Relaxed surfaces of CaNiZn (P-62m)

Miller indices refer to the conventional cell with roughly a = 7.2 Å, c = 3.9 Å. A slab's termination, or an adsorbate's site, needn't be the most stable one. Unless it was free, the lattice is the bulk crystal's, which may come from another functional.

A (10-11) slab (12 Ca, 12 Ni and 12 Zn atoms), relaxed in r2SCAN with the first 14 atoms held:
36
Lattice="6.8353 0 0 3.4177 7.142 0 0 0 27.768" pbc="T T F"
Ca 8.25 4.267 11.391
Zn 9.443 7.098 11.891
Ni 6.835 6.624 12.211
Ca 4.005 2.236 12.763
Ni 6.835 2.236 12.763
Ni 3.418 4.989 13.315
Zn 6.026 4.516 13.634
Ca 1.415 0.204 14.134
Zn 1.619 3.354 14.419
Ca 8.25 6.503 14.703
Zn 6.026 2.191 15.203
Ni 3.418 1.718 15.523
Ca 4.005 4.471 16.075
Ni 6.835 4.471 16.075
Ca 4.851 3.116 7.429
Ca 1.349 2.049 8.111
Zn 4.985 5.981 8.109
Zn 2.554 4.864 8.696
Ni 6.807 4.404 8.831
Ca 4.065 0.037 9.402
Ni 3.457 7.123 9.54
Ni 3.463 2.782 9.798
Zn 6.022 2.307 10.244
Ca 4.859 5.094 10.887
Zn 1.651 1.116 11.093
Ni 0.032 0.05 16.749
Zn 5.998 6.784 16.982
Ca 1.393 2.459 17.4
Zn 8.518 5.652 17.676
Ca 4.859 1.58 18.015
Zn 5.944 4.477 18.501
Ni 3.45 3.936 18.809
Ni 6.888 6.595 19.298
Ni 8.138 4.339 19.583
Ca 3.981 6.469 19.638
Zn 2.638 1.93 19.98

A (10-12) slab (36 Ca, 36 Ni and 36 Zn atoms), relaxed in r2SCAN:
108
Lattice="12.4953 0 0 0 13.6707 0 0 0 26.3783" pbc="T T F"
Ca 11.798 12.49 7.385
Ca 0.979 2.924 7.706
Zn 5.553 8.862 7.732
Zn 4.96 4.616 8.103
Ni 4.069 7.013 8.133
Ni 3.049 9.276 8.125
Zn 0.519 9.711 8.21
Zn 4.603 11.144 8.218
Ni 2.642 5.173 8.257
Ca 10.408 5.56 8.373
Ca 9.116 9.406 8.389
Ni 2.186 11.461 8.549
Ca 9.305 2.092 8.728
Zn 1.87 0.206 8.936
Zn 1.777 7.423 8.886
Ca 6.887 6.544 9.281
Ni 6.611 10.288 9.415
Ca 7.208 13.01 9.365
Ni 6.8 3.692 9.471
Zn 0.646 5.255 9.568
Ni 11.539 3.397 9.734
Ni 11.189 10.485 9.718
Ni 0.271 12.262 9.735
Ni 10.282 12.717 9.71
Zn 11.902 0.921 9.779
Ca 4.473 2.097 9.847
Zn 11.676 7.964 9.822
Ni 9.403 7.151 10.44
Ca 4.477 8.916 10.457
Ca 3.64 5.576 10.674
Zn 8.758 4.495 10.78
Ca 3.71 12.31 10.754
Ca 1.294 9.837 10.916
Zn 8.945 11.037 10.871
Zn 7.56 8.795 11.248
Ni 1.29 0.118 11.329
Zn 7.277 2.097 11.278
Ni 1.166 6.958 11.257
Ca 1.323 2.919 11.403
Zn 6.395 11.273 11.681
Ni 5.709 0.307 11.825
Zn 6.213 4.41 11.766
Ni 5.799 6.918 11.911
Ca 11.399 5.519 12.028
Ca 10.432 2.11 12.228
Ca 11.456 12.305 12.258
Ni 3.999 3.349 12.451
Ca 10.594 8.991 12.458
Zn 3.312 0.956 12.701
Zn 3.137 7.744 12.843
Ni 3.121 10.222 12.829
Ni 8.164 3.552 13.189
Zn 1.917 5.368 13.189
Ca 8.164 6.436 13.189
Ni 8.164 10.416 13.189
Zn 1.917 12.319 13.189
Ca 8.164 13.273 13.189
Zn 0.697 7.744 13.536
Ni 0.713 10.222 13.549
Zn 0.522 0.956 13.677
Ni 12.33 3.349 13.927
Ca 5.735 8.991 13.921
Ca 5.897 2.11 14.15
Ca 4.873 12.305 14.121
Ca 4.93 5.519 14.351
Ni 10.53 6.918 14.467
Ni 10.62 0.307 14.553
Zn 10.116 4.41 14.612
Zn 9.934 11.273 14.697
Ni 2.544 0.118 15.049
Ca 2.511 2.919 14.976
Zn 9.052 2.097 15.1
Ni 2.667 6.958 15.121
Zn 8.769 8.795 15.131
Ca 2.54 9.837 15.463
Zn 7.384 11.037 15.507
Zn 7.571 4.495 15.598
Ca 0.123 12.31 15.624
Ca 0.193 5.576 15.704
Ni 6.926 7.151 15.938
Ca 11.852 8.916 15.921
Ca 11.856 2.097 16.532
Zn 4.427 0.921 16.599
Ni 4.79 3.397 16.644
Zn 4.653 7.964 16.556
Ni 3.562 12.262 16.643
Ni 5.14 10.485 16.66
Ni 6.047 12.717 16.668
Zn 3.187 5.255 16.81
Ni 9.529 3.692 16.907
Ni 9.718 10.288 16.963
Ca 9.121 13.01 17.013
Ca 9.442 6.544 17.097
Zn 1.963 0.206 17.443
Zn 2.057 7.423 17.493
Ca 7.024 2.092 17.65
Ni 1.647 11.461 17.829
Ca 5.921 5.56 18.005
Ca 7.213 9.406 17.989
Ni 1.192 5.173 18.121
Ni 12.26 7.013 18.245
Zn 3.315 9.711 18.169
Zn 11.726 11.144 18.16
Zn 11.369 4.616 18.275
Ni 0.784 9.276 18.253
Zn 10.776 8.862 18.646
Ca 2.855 2.924 18.673
Ca 4.531 12.49 18.994

A (20-21) slab (30 Ca, 30 Ni and 30 Zn atoms), relaxed in r2SCAN with the first 28 atoms held:
90
Lattice="10.5162 0 0 -4.4428 12.9286 0 0 0 26.912" pbc="T T F"
Ca 7.913 1.223 11.487
Ni -0.703 3.372 11.474
Ca 5.691 7.687 11.487
Ni -2.924 9.837 11.474
Zn 5.081 0.034 12.267
Zn 2.86 6.498 12.267
Ca -0.104 5.696 13.047
Ca -2.326 12.16 13.047
Ni 7.592 6.223 13.06
Ni 5.37 12.687 13.06
Zn 3.503 2.06 13.394
Zn 1.281 8.524 13.394
Ni 6.073 2.087 13.456
Zn 8.118 3.646 13.518
Ca 5.154 4.764 13.456
Ni 3.852 8.551 13.456
Zn 5.897 10.11 13.518
Ca 2.932 11.228 13.456
Ca 0.433 2.267 13.865
Ni 2.334 4.416 13.852
Ca -1.788 8.731 13.865
Ni 0.112 10.88 13.852
Zn 8.118 1.078 14.645
Zn 5.897 7.542 14.645
Ca 5.154 0.275 15.425
Ni 2.334 0.802 15.438
Ca 2.932 6.739 15.425
Ni 0.112 7.266 15.438
Zn 7.115 4.497 7.908
Ca 4.217 3.559 8.209
Ca 2.208 10.067 8.284
Ca 9.528 2.703 8.405
Ca 7.222 9.16 8.439
Ni -0.795 10.399 8.61
Ni 1.41 3.927 8.664
Zn 7.919 0.102 8.825
Zn 5.689 6.466 8.793
Ni 8.204 6.431 8.884
Zn -0.404 8.039 8.948
Ca 4.802 0.131 9.008
Ni 10.391 0.081 8.979
Zn 1.841 1.55 8.98
Ca 2.513 6.557 9.019
Ni 6.662 2.36 9.071
Ni 4.397 8.509 9.275
Zn -2.442 11.865 9.831
Zn -0.23 5.4 9.862
Ni 4.513 5.162 10.576
Ni 2.282 11.696 10.584
Ca 5.09 11.045 10.651
Ca 7.354 4.606 10.77
Zn 0.393 1.028 11.109
Ni 3.054 0.989 11.057
Zn 5.064 2.561 11.07
Zn -1.834 7.499 11.066
Ni 0.793 7.468 11.065
Zn 2.825 8.977 11.139
Ca -0.087 10.189 11.114
Ca 2.137 3.707 11.151
Zn 6.576 3.086 15.842
Zn 0.703 4.745 15.845
Ca 8.195 5.788 15.769
Zn 4.407 9.509 15.771
Ni 6.933 9.57 15.832
Zn -1.545 11.219 15.802
Ca 5.938 12.262 15.788
Ni 9.129 3.084 15.873
Ca 3.512 3.28 16.145
Ni 5.426 5.469 16.332
Ca 1.349 9.764 16.264
Ni 3.145 12.008 16.337
Zn -1.478 8.6 17.045
Zn 0.675 2.086 17.083
Ni 3.468 8.168 17.635
Ni 5.442 1.944 17.842
Ca 8.258 1.327 17.912
Ca 6.164 7.8 17.895
Zn -3.043 10.742 17.942
Ni -0.572 10.794 17.933
Ni 1.752 4.19 18.03
Zn -0.718 4.292 17.955
Zn 3.717 5.769 18.119
Zn 1.364 12.322 18.091
Ni -1.799 6.442 18.243
Ni -4.227 12.825 18.304
Ca 2.917 0.459 18.49
Ca 0.879 6.965 18.493
Ca 4.181 10.739 18.633
Ca 6.67 4.402 18.697
Zn 3.8 3.345 19.012

A (11-22) slab (18 Ca, 18 Ni and 18 Zn atoms), relaxed in r2SCAN with the first 22 atoms held:
54
Lattice="7.9176 0 0 0 11.8391 0 0 0 25.0725" pbc="T T F"
Ni 1.008 3.946 10.663
Ni 4.967 5.92 10.663
Ni 1.008 7.893 10.663
Ca 4.46 0 10.96
Ca 3.746 3.469 11.377
Ca 3.746 8.37 11.377
Zn 7.528 0 11.48
Zn 6.674 4.517 11.979
Zn 6.674 7.322 11.979
Ni 2.017 0 12.388
Ni 5.976 1.973 12.388
Ni 5.976 9.866 12.388
Ca 1.509 5.92 12.685
Ca 0.795 2.451 13.102
Ca 0.795 9.388 13.102
Zn 4.578 5.92 13.205
Zn 3.724 1.402 13.704
Zn 3.724 10.437 13.704
Ni 3.025 3.946 14.113
Ni 6.984 5.92 14.113
Ni 3.025 7.893 14.113
Ca 6.477 0 14.409
Ca 2.54 0 7.588
Ca 1.903 3.569 7.92
Ca 1.903 8.27 7.92
Zn 5.543 0 8.259
Zn 4.586 4.507 8.739
Zn 4.586 7.333 8.739
Ni 3.976 2.052 8.849
Ni 3.976 9.787 8.849
Ni 0.022 0 9.096
Ca 7.386 5.92 9.327
Ca 6.739 2.432 9.628
Ca 6.739 9.407 9.628
Zn 2.467 5.92 9.855
Zn 1.756 1.443 10.196
Zn 1.756 10.396 10.196
Ca 5.775 3.434 14.825
Ca 5.775 8.405 14.825
Zn 1.807 0 14.881
Zn 0.929 4.556 15.332
Zn 0.929 7.283 15.332
Ni 4.194 0 15.867
Ni 0.145 1.278 16.122
Ca 3.534 5.92 16.148
Ni 0.145 10.561 16.122
Zn 6.684 5.92 16.511
Ca 2.55 2.309 16.737
Ca 2.55 9.53 16.737
Zn 5.853 1.412 17.046
Ni 7.527 3.455 16.951
Ni 7.527 8.384 16.951
Zn 5.853 10.427 17.046
Ni 0.907 5.92 17.313
